Relaxed structures from a DFT study of CH2CCHCH adsorbed on Ir(111)

They can include metastable forms and reference structures, such as a clean host or a free molecule. Learned potentials proposed many of the starting structures, and made any amorphous part.

A slab (C4H4Ir96), relaxed in rev-vdW-DF2 with the first 64 atoms held:
104
Lattice="10.9144 0 0 -5.4572 9.4522 0 0 0 27.5" pbc="T T F"
Ir 1.364 0.788 6
Ir 4.093 0.788 6
Ir 6.822 0.788 6
Ir 9.55 0.788 6
Ir 0 3.151 6
Ir 2.729 3.151 6
Ir 5.457 3.151 6
Ir 8.186 3.151 6
Ir -1.364 5.514 6
Ir 1.364 5.514 6
Ir 4.093 5.514 6
Ir 6.822 5.514 6
Ir -2.729 7.877 6
Ir 0 7.877 6
Ir 2.729 7.877 6
Ir 5.457 7.877 6
Ir 0 0 8.228
Ir 2.729 0 8.228
Ir 5.457 0 8.228
Ir 8.186 0 8.228
Ir -1.364 2.363 8.228
Ir 1.364 2.363 8.228
Ir 4.093 2.363 8.228
Ir 6.822 2.363 8.228
Ir -2.729 4.726 8.228
Ir 0 4.726 8.228
Ir 2.729 4.726 8.228
Ir 5.457 4.726 8.228
Ir -4.093 7.089 8.228
Ir -1.364 7.089 8.228
Ir 1.364 7.089 8.228
Ir 4.093 7.089 8.228
Ir 0 1.575 10.456
Ir 2.729 1.575 10.456
Ir 5.457 1.575 10.456
Ir 8.186 1.575 10.456
Ir -1.364 3.938 10.456
Ir 1.364 3.938 10.456
Ir 4.093 3.938 10.456
Ir 6.822 3.938 10.456
Ir -2.729 6.301 10.456
Ir 0 6.301 10.456
Ir 2.729 6.301 10.456
Ir 5.457 6.301 10.456
Ir -4.093 8.665 10.456
Ir -1.364 8.665 10.456
Ir 1.364 8.665 10.456
Ir 4.093 8.665 10.456
Ir 1.364 0.788 12.684
Ir 4.093 0.788 12.684
Ir 6.822 0.788 12.684
Ir 9.55 0.788 12.684
Ir 0 3.151 12.684
Ir 2.729 3.151 12.684
Ir 5.457 3.151 12.684
Ir 8.186 3.151 12.684
Ir -1.364 5.514 12.684
Ir 1.364 5.514 12.684
Ir 4.093 5.514 12.684
Ir 6.822 5.514 12.684
Ir -2.729 7.877 12.684
Ir 0 7.877 12.684
Ir 2.729 7.877 12.684
Ir 5.457 7.877 12.684
Ir 0.003 0.001 14.9
Ir 2.729 0.012 14.9
Ir 5.459 0.007 14.898
Ir -1.354 2.369 14.892
Ir 1.373 2.373 14.9
Ir 4.097 2.374 14.899
Ir 6.824 2.368 14.892
Ir -2.727 4.733 14.896
Ir 0.02 4.723 14.903
Ir 2.739 4.713 14.914
Ir 5.453 4.727 14.912
Ir -1.351 7.09 14.903
Ir 1.387 7.08 14.913
Ir 4.09 7.07 14.947
Ir 6.808 7.085 14.912
Ir 2.736 9.447 14.897
Ir 0.015 1.589 17.076
Ir 2.739 1.589 17.078
Ir 5.464 1.583 17.078
Ir 8.203 1.573 17.077
Ir -1.38 3.93 17.076
Ir 6.872 3.916 17.066
Ir -2.706 6.312 17.071
Ir -0.043 6.336 17.085
Ir -4.081 8.683 17.078
Ir -1.366 8.683 17.077
Ir 1.36 8.706 17.076
Ir 4.105 8.709 17.084
Ir 1.347 3.92 17.175
Ir 4.136 3.904 17.173
Ir 5.523 6.328 17.172
Ir 2.707 6.376 17.18
C 1.534 5.113 18.772
C 4.052 5.14 18.779
C 2.783 5.634 19.25
C 5.287 5.772 19.23
H 0.653 5.401 19.372
H 6.095 5.095 19.527
H 5.178 6.632 19.906
H 2.779 6.349 20.083

A slab (C4H4Ir96), relaxed in rev-vdW-DF2 with the first 64 atoms held:
104
Lattice="10.9144 0 0 -5.4572 9.4522 0 0 0 27.5" pbc="T T F"
Ir 1.364 0.788 6
Ir 4.093 0.788 6
Ir 6.822 0.788 6
Ir 9.55 0.788 6
Ir 0 3.151 6
Ir 2.729 3.151 6
Ir 5.457 3.151 6
Ir 8.186 3.151 6
Ir -1.364 5.514 6
Ir 1.364 5.514 6
Ir 4.093 5.514 6
Ir 6.822 5.514 6
Ir -2.729 7.877 6
Ir 0 7.877 6
Ir 2.729 7.877 6
Ir 5.457 7.877 6
Ir 0 0 8.228
Ir 2.729 0 8.228
Ir 5.457 0 8.228
Ir 8.186 0 8.228
Ir -1.364 2.363 8.228
Ir 1.364 2.363 8.228
Ir 4.093 2.363 8.228
Ir 6.822 2.363 8.228
Ir -2.729 4.726 8.228
Ir 0 4.726 8.228
Ir 2.729 4.726 8.228
Ir 5.457 4.726 8.228
Ir -4.093 7.089 8.228
Ir -1.364 7.089 8.228
Ir 1.364 7.089 8.228
Ir 4.093 7.089 8.228
Ir 0 1.575 10.456
Ir 2.729 1.575 10.456
Ir 5.457 1.575 10.456
Ir 8.186 1.575 10.456
Ir -1.364 3.938 10.456
Ir 1.364 3.938 10.456
Ir 4.093 3.938 10.456
Ir 6.822 3.938 10.456
Ir -2.729 6.301 10.456
Ir 0 6.301 10.456
Ir 2.729 6.301 10.456
Ir 5.457 6.301 10.456
Ir -4.093 8.665 10.456
Ir -1.364 8.665 10.456
Ir 1.364 8.665 10.456
Ir 4.093 8.665 10.456
Ir 1.364 0.788 12.684
Ir 4.093 0.788 12.684
Ir 6.822 0.788 12.684
Ir 9.55 0.788 12.684
Ir 0 3.151 12.684
Ir 2.729 3.151 12.684
Ir 5.457 3.151 12.684
Ir 8.186 3.151 12.684
Ir -1.364 5.514 12.684
Ir 1.364 5.514 12.684
Ir 4.093 5.514 12.684
Ir 6.822 5.514 12.684
Ir -2.729 7.877 12.684
Ir 0 7.877 12.684
Ir 2.729 7.877 12.684
Ir 5.457 7.877 12.684
Ir 5.451 0.001 14.902
Ir -1.359 2.364 14.902
Ir 1.365 2.357 14.894
Ir 4.098 2.37 14.896
Ir 6.831 2.377 14.901
Ir -2.724 4.737 14.896
Ir 0.001 4.73 14.891
Ir 2.737 4.733 14.892
Ir 5.466 4.737 14.902
Ir -1.374 7.083 14.903
Ir 1.369 7.096 14.895
Ir 4.109 7.092 14.911
Ir 6.821 7.075 14.914
Ir -5.447 9.433 14.945
Ir -2.743 9.441 14.915
Ir 2.75 9.45 14.915
Ir 0.008 1.623 17.083
Ir 2.75 1.612 17.075
Ir 5.475 1.594 17.077
Ir 8.192 1.596 17.079
Ir 1.376 3.936 17.079
Ir 4.107 3.948 17.075
Ir -1.357 3.951 17.078
Ir 6.833 3.953 17.076
Ir 0.04 6.289 17.077
Ir 2.704 6.282 17.063
Ir -1.302 8.695 17.08
Ir 1.359 8.675 17.07
Ir -2.684 6.281 17.181
Ir 5.444 6.268 17.173
Ir -4.056 8.736 17.18
Ir 4.045 8.696 17.18
C -2.895 7.487 18.765
C 5.501 7.498 18.784
C -4.144 8 19.25
C 4.266 8.123 19.237
H -2.014 7.8 19.353
H 3.454 7.445 19.52
H 4.368 8.979 19.919
H -4.138 8.713 20.084

A slab (C4H4Ir96), relaxed in rev-vdW-DF2 with the first 64 atoms held:
104
Lattice="10.9144 0 0 -5.4572 9.4522 0 0 0 27.5" pbc="T T F"
Ir 1.364 0.788 6
Ir 4.093 0.788 6
Ir 6.822 0.788 6
Ir 9.55 0.788 6
Ir 0 3.151 6
Ir 2.729 3.151 6
Ir 5.457 3.151 6
Ir 8.186 3.151 6
Ir -1.364 5.514 6
Ir 1.364 5.514 6
Ir 4.093 5.514 6
Ir 6.822 5.514 6
Ir -2.729 7.877 6
Ir 0 7.877 6
Ir 2.729 7.877 6
Ir 5.457 7.877 6
Ir 0 0 8.228
Ir 2.729 0 8.228
Ir 5.457 0 8.228
Ir 8.186 0 8.228
Ir -1.364 2.363 8.228
Ir 1.364 2.363 8.228
Ir 4.093 2.363 8.228
Ir 6.822 2.363 8.228
Ir -2.729 4.726 8.228
Ir 0 4.726 8.228
Ir 2.729 4.726 8.228
Ir 5.457 4.726 8.228
Ir -4.093 7.089 8.228
Ir -1.364 7.089 8.228
Ir 1.364 7.089 8.228
Ir 4.093 7.089 8.228
Ir 0 1.575 10.456
Ir 2.729 1.575 10.456
Ir 5.457 1.575 10.456
Ir 8.186 1.575 10.456
Ir -1.364 3.938 10.456
Ir 1.364 3.938 10.456
Ir 4.093 3.938 10.456
Ir 6.822 3.938 10.456
Ir -2.729 6.301 10.456
Ir 0 6.301 10.456
Ir 2.729 6.301 10.456
Ir 5.457 6.301 10.456
Ir -4.093 8.665 10.456
Ir -1.364 8.665 10.456
Ir 1.364 8.665 10.456
Ir 4.093 8.665 10.456
Ir 1.364 0.788 12.684
Ir 4.093 0.788 12.684
Ir 6.822 0.788 12.684
Ir 9.55 0.788 12.684
Ir 0 3.151 12.684
Ir 2.729 3.151 12.684
Ir 5.457 3.151 12.684
Ir 8.186 3.151 12.684
Ir -1.364 5.514 12.684
Ir 1.364 5.514 12.684
Ir 4.093 5.514 12.684
Ir 6.822 5.514 12.684
Ir -2.729 7.877 12.684
Ir 0 7.877 12.684
Ir 2.729 7.877 12.684
Ir 5.457 7.877 12.684
Ir 0.007 -0.001 14.896
Ir 8.185 0.008 14.891
Ir 1.378 2.341 14.91
Ir 4.081 2.342 14.915
Ir -1.367 2.373 14.885
Ir 6.807 2.374 14.899
Ir -0.001 4.725 14.903
Ir 2.734 4.711 14.894
Ir 5.457 4.728 14.905
Ir -2.729 4.755 14.92
Ir -4.081 7.109 14.942
Ir -1.369 7.082 14.895
Ir 1.368 7.085 14.886
Ir 4.1 7.088 14.894
Ir -2.716 9.444 14.913
Ir -0.011 9.448 14.906
Ir -0.058 1.62 17.045
Ir 5.481 1.582 17.077
Ir 8.175 1.59 17.073
Ir -1.365 3.943 17.078
Ir 1.381 3.917 17.085
Ir 4.087 3.905 17.088
Ir 6.832 3.958 17.085
Ir 0.072 6.245 17.064
Ir 2.749 6.282 17.074
Ir 5.44 6.279 17.086
Ir -1.219 8.63 17.141
Ir 1.405 8.663 17.066
Ir 4.045 8.661 17.067
Ir 2.72 1.548 17.245
Ir -2.747 6.33 17.233
Ir -4.213 8.663 17.172
C 2.322 0.161 18.754
C -1.899 7.355 18.795
C -1.997 8.752 19.136
C -4.433 9.335 19.272
H 0.276 0.677 19.375
H -1.189 6.782 19.411
H -1.323 9.144 19.909
H -4.551 8.501 19.974
